Relaxed structures: Fm-3m MnS(100) on P41212 TeO2(100)

4 cells of MnS(100) on 3 of TeO2(100), with [011] along [001]; the film is strained by +4.2% and −1.3% in the plane and −0.7% along its normal. The learned potential PET-MAD placed the film on the substrate, for up to three pairs of terminations. DFT then relaxed up to 6 Å on each side of the interface, with the rest of the substrate held and the rest of the film rigid, and the same atoms of each slab alone.

The interface (56 Mn, 96 O, 56 S and 48 Te atoms), relaxed in r2SCAN+rVV10:
256
Lattice="0 7.6001 0 -14.3277 0 0 0 0 50.4" pbc="T T F"
Te -9.652 7.51 6.772
Te -4.876 7.51 6.772
Te -0.1 7.51 6.772
O -11.146 6.397 6.947
O -6.37 6.397 6.947
O -1.594 6.397 6.947
O -10.268 1.507 7.51
O -5.492 1.507 7.51
O -0.716 1.507 7.51
O -12.676 4.142 7.743
O -7.9 4.142 7.743
O -3.124 4.142 7.743
O -13.444 6.99 8.331
O -8.668 6.99 8.331
O -3.892 6.99 8.331
Te -12.086 5.553 8.728
Te -7.31 5.553 8.728
Te -2.534 5.553 8.728
Te -11.851 2.028 8.981
Te -7.075 2.028 8.981
Te -2.299 2.028 8.981
O -10.704 3.411 9.565
O -5.928 3.411 9.565
O -1.153 3.411 9.565
O -11.209 0.584 10.071
O -6.433 0.584 10.071
O -1.657 0.584 10.071
O -13.604 5.252 10.164
O -8.828 5.252 10.164
O -4.053 5.252 10.164
O -13.086 2.409 10.626
O -8.31 2.409 10.626
O -3.534 2.409 10.626
Te -14.211 3.823 11.231
Te -9.435 3.823 11.231
Te -4.66 3.823 11.231
Te -9.685 0.014 11.392
Te -4.909 0.014 11.392
Te -0.133 0.014 11.392
O -10.81 6.19 11.941
O -6.035 6.19 11.941
O -1.259 6.19 11.941
O -12.596 4.289 12.492
O -7.82 4.289 12.492
O -3.044 4.289 12.492
O -10.208 1.411 12.569
O -5.432 1.411 12.569
O -0.656 1.411 12.569
O -13.172 7.111 13.068
O -8.396 7.111 13.068
O -3.62 7.111 13.068
Te -12.049 5.7 13.615
Te -7.273 5.7 13.615
Te -2.497 5.7 13.615
Te -11.831 1.9 13.833
Te -7.055 1.9 13.833
Te -2.279 1.9 13.833
O -10.707 3.311 14.381
O -5.931 3.311 14.381
O -1.155 3.311 14.381
O -13.671 5.211 14.88
O -8.895 5.211 14.88
O -4.119 5.211 14.88
O -11.283 0.489 14.957
O -6.507 0.489 14.957
O -1.731 0.489 14.957
O -13.095 2.389 15.456
O -8.319 2.389 15.456
O -3.543 2.389 15.456
Te -14.218 3.8 16.003
Te -9.443 3.8 16.003
Te -4.667 3.8 16.003
Te -9.661 0 16.221
Te -4.885 0 16.221
Te -0.109 0 16.221
O -10.784 6.189 16.769
O -6.008 6.189 16.769
O -1.233 6.189 16.769
O -10.208 1.411 17.345
O -5.432 1.411 17.345
O -0.656 1.411 17.345
O -12.596 4.289 17.268
O -7.82 4.289 17.268
O -3.044 4.289 17.268
O -13.172 7.111 17.844
O -8.396 7.111 17.844
O -3.62 7.111 17.844
Te -12.049 5.7 18.391
Te -7.273 5.7 18.391
Te -2.497 5.7 18.391
Te -11.831 1.9 18.609
Te -7.055 1.9 18.609
Te -2.279 1.9 18.609
O -10.707 3.311 19.157
O -5.931 3.311 19.157
O -1.155 3.311 19.157
O -11.283 0.489 19.733
O -6.507 0.489 19.733
O -1.731 0.489 19.733
O -13.671 5.211 19.656
O -8.895 5.211 19.656
O -4.119 5.211 19.656
O -13.084 2.38 20.267
O -8.331 2.368 20.29
O -3.518 2.405 20.294
Te -14.189 3.809 20.817
Te -9.412 3.821 20.83
Te -4.622 3.837 20.849
Te -0.081 0.007 20.921
Te -9.659 7.581 20.951
Te -4.879 7.591 20.964
O -10.662 6.156 21.637
O -5.907 6.151 21.586
O -1.145 6.216 21.629
O -0.664 1.421 22.011
O -7.83 4.397 22.05
O -10.336 1.367 22.078
O -5.565 1.406 22.084
O -12.61 4.37 22.056
O -3.097 4.433 22.117
O -13.013 7.296 22.501
O -8.19 7.348 22.507
O -3.543 7.289 22.54
Te -12.121 5.8 23.207
Te -7.302 5.811 23.209
Te -2.499 5.887 23.226
Te -6.866 1.681 23.529
Te -1.971 1.821 23.541
Te -11.595 1.676 23.561
O -0.344 2.778 24.096
O -10.121 2.87 24.05
O -5.564 3.083 24.063
O -9.037 5.566 24.239
O -13.827 5.465 24.346
O -1.71 0.288 24.493
O -4.214 5.462 24.508
O -11.231 0.221 24.577
O -6.407 0.312 24.608
O -2.833 3.055 25.179
Te -9.876 4.304 25.364
Te -4.481 3.883 25.46
Te -14.305 4.066 25.527
O -12.585 3.422 25.865
O -8.381 3.489 26.069
S -10.389 1.559 28.032
Mn -12.202 3.356 27.988
S -3.126 5.299 27.988
S -13.882 5.609 28.027
S -6.74 1.475 28.094
S -3.298 1.504 28.091
S -14.099 1.661 28.057
Mn -8.429 3.35 28.098
S -6.686 5.402 28.078
S -10.32 5.48 28.097
Mn -5.003 7.224 28.233
Mn -12.116 7.312 28.192
Mn -8.622 7.286 28.239
Mn -1.436 7.28 28.177
Mn -1.65 3.301 28.319
Mn -5.182 3.389 28.383
Mn -3.124 1.538 30.627
Mn -13.859 1.6 30.599
Mn -10.3 1.623 30.58
Mn -6.71 1.557 30.628
S -12.104 3.517 30.586
S -8.498 3.486 30.62
Mn -13.842 5.404 30.578
Mn -10.295 5.369 30.617
Mn -6.72 5.383 30.6
Mn -3.1 5.38 30.596
S -4.912 3.474 30.734
S -1.351 3.499 30.702
S -4.907 7.245 30.703
S -12.097 7.324 30.675
S -8.513 7.291 30.696
S -1.35 7.268 30.662
S -13.888 1.582 33.203
S -10.306 1.582 33.203
S -6.724 1.582 33.203
S -3.142 1.582 33.203
Mn -12.097 3.482 33.203
Mn -8.515 3.482 33.203
Mn -4.933 3.482 33.203
Mn -1.351 3.482 33.203
S -13.888 5.382 33.203
S -10.306 5.382 33.203
S -6.724 5.382 33.203
S -3.142 5.382 33.203
Mn -12.097 7.282 33.203
Mn -8.515 7.282 33.203
Mn -4.933 7.282 33.203
Mn -1.351 7.282 33.203
Mn -13.872 1.582 35.759
Mn -10.29 1.582 35.759
Mn -6.708 1.582 35.759
Mn -3.126 1.582 35.759
S -12.081 3.482 35.759
S -8.499 3.482 35.759
S -4.918 3.482 35.759
S -1.335 3.482 35.759
Mn -13.872 5.382 35.759
Mn -10.29 5.382 35.759
Mn -6.708 5.382 35.759
Mn -3.126 5.382 35.759
S -12.081 7.282 35.759
S -8.499 7.282 35.759
S -4.918 7.282 35.759
S -1.335 7.282 35.759
S -13.857 1.582 38.315
S -10.275 1.582 38.315
S -6.693 1.582 38.315
S -3.111 1.582 38.315
Mn -12.066 3.482 38.315
Mn -8.484 3.482 38.315
Mn -4.902 3.482 38.315
Mn -1.32 3.482 38.315
S -13.857 5.382 38.315
S -10.275 5.382 38.315
S -6.693 5.382 38.315
S -3.111 5.382 38.315
Mn -12.066 7.282 38.315
Mn -8.484 7.282 38.315
Mn -4.902 7.282 38.315
Mn -1.32 7.282 38.315
Mn -13.857 1.581 40.944
Mn -10.276 1.581 40.944
Mn -6.693 1.581 40.944
Mn -3.112 1.581 40.944
S -12.067 3.478 40.864
S -8.485 3.478 40.867
S -4.903 3.478 40.864
S -1.321 3.478 40.867
Mn -13.857 5.381 40.944
Mn -10.276 5.381 40.944
Mn -6.693 5.381 40.944
Mn -3.112 5.381 40.944
S -12.067 7.278 40.864
S -8.485 7.278 40.867
S -4.903 7.278 40.864
S -1.321 7.278 40.867
Mn -12.065 3.482 43.362
Mn -8.483 3.483 43.364
Mn -4.901 3.482 43.362
Mn -1.319 3.483 43.364
Mn -12.065 7.282 43.362
Mn -8.483 7.284 43.364
Mn -4.901 7.282 43.362
Mn -1.319 7.284 43.364
S -13.859 1.578 43.544
S -10.273 1.578 43.543
S -6.695 1.578 43.544
S -3.109 1.578 43.543
S -13.859 5.378 43.544
S -10.273 5.378 43.543
S -6.695 5.378 43.544
S -3.109 5.378 43.543

The strained slab of Fm-3m MnS(100) alone (56 Mn and 56 S atoms), relaxed in r2SCAN+rVV10:
112
Lattice="0 7.6001 0 -14.3277 0 0 0 0 28.8" pbc="T T F"
S -13.932 1.569 6.652
S -10.35 1.569 6.652
S -6.768 1.569 6.652
S -3.186 1.569 6.652
S -13.932 5.369 6.652
S -10.35 5.369 6.652
S -6.768 5.369 6.652
S -3.186 5.369 6.652
Mn -12.174 3.47 6.847
Mn -8.592 3.47 6.847
Mn -5.011 3.47 6.847
Mn -1.429 3.47 6.847
Mn -12.174 7.27 6.847
Mn -8.592 7.27 6.847
Mn -5.011 7.27 6.847
Mn -1.429 7.27 6.847
Mn -13.889 1.57 9.216
Mn -10.307 1.57 9.216
Mn -6.726 1.57 9.216
Mn -3.144 1.57 9.216
Mn -13.889 5.37 9.216
Mn -10.307 5.37 9.216
Mn -6.726 5.37 9.216
Mn -3.144 5.37 9.216
S -12.113 3.469 9.306
S -8.531 3.469 9.306
S -4.949 3.469 9.306
S -1.367 3.469 9.306
S -12.113 7.269 9.306
S -8.531 7.269 9.306
S -4.949 7.269 9.306
S -1.367 7.269 9.306
S -13.919 1.571 11.844
S -10.337 1.571 11.844
S -6.755 1.571 11.844
S -3.174 1.571 11.844
Mn -12.128 3.471 11.844
Mn -8.546 3.471 11.844
Mn -4.965 3.471 11.844
Mn -1.383 3.471 11.844
S -13.919 5.371 11.844
S -10.337 5.371 11.844
S -6.755 5.371 11.844
S -3.174 5.371 11.844
Mn -12.128 7.271 11.844
Mn -8.546 7.271 11.844
Mn -4.965 7.271 11.844
Mn -1.383 7.271 11.844
Mn -13.904 1.571 14.399
Mn -10.322 1.571 14.399
Mn -6.74 1.571 14.399
Mn -3.158 1.571 14.399
S -12.113 3.471 14.399
S -8.531 3.471 14.399
S -4.949 3.471 14.399
S -1.367 3.471 14.399
Mn -13.904 5.371 14.399
Mn -10.322 5.371 14.399
Mn -6.74 5.371 14.399
Mn -3.158 5.371 14.399
S -12.113 7.271 14.399
S -8.531 7.271 14.399
S -4.949 7.271 14.399
S -1.367 7.271 14.399
S -13.889 1.571 16.955
S -10.307 1.571 16.955
S -6.725 1.571 16.955
S -3.143 1.571 16.955
Mn -12.098 3.471 16.955
Mn -8.516 3.471 16.955
Mn -4.934 3.471 16.955
Mn -1.352 3.471 16.955
S -13.889 5.371 16.955
S -10.307 5.371 16.955
S -6.725 5.371 16.955
S -3.143 5.371 16.955
Mn -12.098 7.271 16.955
Mn -8.516 7.271 16.955
Mn -4.934 7.271 16.955
Mn -1.352 7.271 16.955
S -12.098 3.467 19.505
S -8.517 3.467 19.507
S -4.935 3.467 19.505
S -1.353 3.467 19.507
S -12.098 7.267 19.505
S -8.517 7.267 19.507
S -4.935 7.267 19.505
S -1.353 7.267 19.507
Mn -13.889 1.57 19.585
Mn -10.308 1.57 19.585
Mn -6.725 1.57 19.585
Mn -3.144 1.57 19.585
Mn -13.889 5.37 19.585
Mn -10.308 5.37 19.585
Mn -6.725 5.37 19.585
Mn -3.144 5.37 19.585
Mn -12.096 3.471 22.002
Mn -8.514 3.473 22.005
Mn -4.932 3.471 22.002
Mn -1.351 3.473 22.005
Mn -12.096 7.271 22.002
Mn -8.514 7.273 22.005
Mn -4.932 7.271 22.002
Mn -1.351 7.273 22.005
S -13.891 1.567 22.184
S -10.305 1.567 22.183
S -6.727 1.567 22.184
S -3.141 1.567 22.183
S -13.891 5.367 22.184
S -10.305 5.367 22.183
S -6.727 5.367 22.184
S -3.141 5.367 22.183
